Relaxed structures from a DFT study of these cases:
- a 2-atom Ag cluster on bare cubic TaN(100), distorted
- a single Ag adatom on bare cubic TaN(100), distorted
- a 3-atom Ag cluster on bare cubic TaN(100), distorted
- a 4-atom Ag cluster on bare cubic TaN(100), distorted
- a 5-atom Ag cluster on bare cubic TaN(100), distorted
- a 6-atom Ag cluster on bare cubic TaN(100), distorted

They can include metastable forms and reference structures, such as a clean host or a free molecule. Learned potentials proposed many of the starting structures, and made any amorphous part.

A slab (Ag6N48Ta48, net moment 1.2 μB), relaxed in r2SCAN+rVV10 with the first 32 atoms held:
102
Lattice="12.4087 0 0 0 12.4087 0 0 0 23.4" pbc="T T F"
N 0 0 2
N 3.102 0 2
N 6.204 0 2
N 9.307 0 2
Ta 1.551 1.551 2
Ta 4.653 1.551 2
Ta 7.755 1.551 2
Ta 10.858 1.551 2
N 0 3.102 2
N 3.102 3.102 2
N 6.204 3.102 2
N 9.307 3.102 2
Ta 1.551 4.653 2
Ta 4.653 4.653 2
Ta 7.755 4.653 2
Ta 10.858 4.653 2
N 0 6.204 2
N 3.102 6.204 2
N 6.204 6.204 2
N 9.307 6.204 2
Ta 1.551 7.755 2
Ta 4.653 7.755 2
Ta 7.755 7.755 2
Ta 10.858 7.755 2
N 0 9.306 2
N 3.102 9.306 2
N 6.204 9.306 2
N 9.307 9.306 2
Ta 1.551 10.858 2
Ta 4.653 10.858 2
Ta 7.755 10.858 2
Ta 10.858 10.858 2
Ta 2.916 0.008 4.137
Ta 9.164 0.005 4.127
N 4.621 1.381 4.132
N 7.743 1.719 4.122
N 1.556 1.756 4.107
Ta 3.293 3.114 4.143
Ta 9.459 3.084 4.12
N 1.574 4.479 4.093
N 7.763 4.481 4.141
N 10.831 4.825 4.103
N 4.625 4.853 4.111
Ta 2.894 6.215 4.143
Ta 9.121 6.207 4.094
N 4.628 7.568 4.133
N 10.834 7.597 4.099
N 1.57 7.946 4.097
Ta 3.293 9.303 4.147
Ta 9.457 9.335 4.118
N 1.564 10.669 4.129
N 7.743 10.702 4.137
N 4.619 11.038 4.11
N 10.87 11.039 4.136
Ta 6.291 0.004 4.248
N 10.87 1.385 4.157
Ta 6.065 3.125 4.224
Ta 0.13 6.21 4.231
N 7.768 7.939 4.154
Ta 6.068 9.291 4.221
Ta 0.132 0.006 4.254
Ta 12.287 3.139 4.283
Ta 6.323 6.209 4.296
Ta 12.293 9.283 4.281
Ta 1.514 1.489 6.213
Ta 4.759 1.482 6.233
Ta 7.654 1.451 6.228
Ta 10.946 1.581 6.246
Ta 4.734 4.635 6.213
N 9.316 6.209 6.214
Ta 4.73 7.761 6.225
Ta 10.951 10.822 6.236
Ta 1.511 10.903 6.225
Ta 4.761 10.912 6.222
Ta 7.661 10.951 6.235
N 9.278 3.03 6.293
Ta 10.905 4.538 6.29
Ta 1.424 4.706 6.337
Ta 7.656 4.763 6.333
N 3.101 6.203 6.323
Ta 7.647 7.645 6.336
Ta 1.427 7.694 6.336
Ta 10.899 7.877 6.288
N 9.28 9.384 6.299
N 9.31 0.003 6.412
N 3.131 3.1 6.35
N 12.251 6.207 6.444
N 3.131 9.306 6.362
N 3.105 12.405 6.457
N 0.084 3.033 6.626
N 6.238 3.081 6.575
N 6.238 9.323 6.582
N 0.081 9.367 6.64
N 12.4 -0.001 6.677
N 6.109 6.2 6.738
N 6.186 12.404 6.854
Ag 9.348 4.786 8.759
Ag 9.355 7.613 8.759
Ag 12.094 3.986 8.892
Ag 1.38 6.197 8.884
Ag 12.099 8.406 8.896
Ag 11.28 6.197 10.144

A slab (Ag6N48Ta48), relaxed in RPBE with the first 32 atoms held:
102
Lattice="12.4087 0 0 0 12.4087 0 0 0 23.4" pbc="T T F"
N 0 0 2
N 3.102 0 2
N 6.204 0 2
N 9.307 0 2
Ta 1.551 1.551 2
Ta 4.653 1.551 2
Ta 7.755 1.551 2
Ta 10.858 1.551 2
N 0 3.102 2
N 3.102 3.102 2
N 6.204 3.102 2
N 9.307 3.102 2
Ta 1.551 4.653 2
Ta 4.653 4.653 2
Ta 7.755 4.653 2
Ta 10.858 4.653 2
N 0 6.204 2
N 3.102 6.204 2
N 6.204 6.204 2
N 9.307 6.204 2
Ta 1.551 7.755 2
Ta 4.653 7.755 2
Ta 7.755 7.755 2
Ta 10.858 7.755 2
N 0 9.306 2
N 3.102 9.306 2
N 6.204 9.306 2
N 9.307 9.306 2
Ta 1.551 10.858 2
Ta 4.653 10.858 2
Ta 7.755 10.858 2
Ta 10.858 10.858 2
N 1.561 4.493 4.137
N 10.853 4.814 4.143
N 10.853 7.595 4.143
N 1.561 7.915 4.137
Ta 2.963 0 4.191
Ta 9.181 0 4.189
N 4.641 1.399 4.167
N 10.867 1.396 4.167
N 1.55 1.723 4.163
N 7.748 1.705 4.162
Ta 3.252 3.107 4.187
Ta 9.448 3.094 4.169
N 7.766 4.495 4.183
N 4.645 4.826 4.155
Ta 2.934 6.204 4.192
Ta 9.161 6.204 4.154
N 4.645 7.582 4.155
N 7.766 7.913 4.183
Ta 3.252 9.302 4.187
Ta 9.448 9.314 4.168
N 1.55 10.685 4.162
N 7.748 10.703 4.162
N 4.641 11.01 4.167
N 10.867 11.013 4.167
Ta 0.109 0 4.293
Ta 6.287 0 4.283
Ta 6.092 3.12 4.276
Ta 12.296 3.133 4.319
Ta 0.119 6.204 4.326
Ta 6.326 6.204 4.347
Ta 6.092 9.288 4.275
Ta 12.296 9.275 4.319
Ta 1.527 1.484 6.309
Ta 4.747 1.495 6.32
Ta 7.679 1.471 6.311
Ta 10.939 1.528 6.315
Ta 4.721 4.631 6.299
N 9.314 6.204 6.327
Ta 4.721 7.778 6.299
Ta 1.527 10.925 6.309
Ta 4.747 10.914 6.319
Ta 7.679 10.937 6.311
Ta 10.939 10.88 6.315
N 9.28 3.035 6.388
Ta 10.882 4.552 6.401
Ta 1.443 4.731 6.449
Ta 7.667 4.726 6.419
N 3.115 6.204 6.434
Ta 1.443 7.677 6.449
Ta 7.667 7.682 6.419
Ta 10.882 7.856 6.4
N 9.28 9.373 6.388
N 3.125 3.098 6.455
N 3.125 9.31 6.455
N 3.119 0 6.602
N 9.309 0 6.561
N 12.257 6.204 6.59
N 0.064 3.038 6.673
N 6.226 3.079 6.708
N 6.226 9.329 6.708
N 0.064 9.37 6.672
N 6.128 6.204 6.809
N 0.011 0 6.851
N 6.202 0 6.96
Ag 9.26 4.767 9.01
Ag 9.26 7.642 9.01
Ag 12.048 4.004 9.11
Ag 1.437 6.204 9.14
Ag 12.048 8.405 9.11
Ag 11.233 6.204 10.584
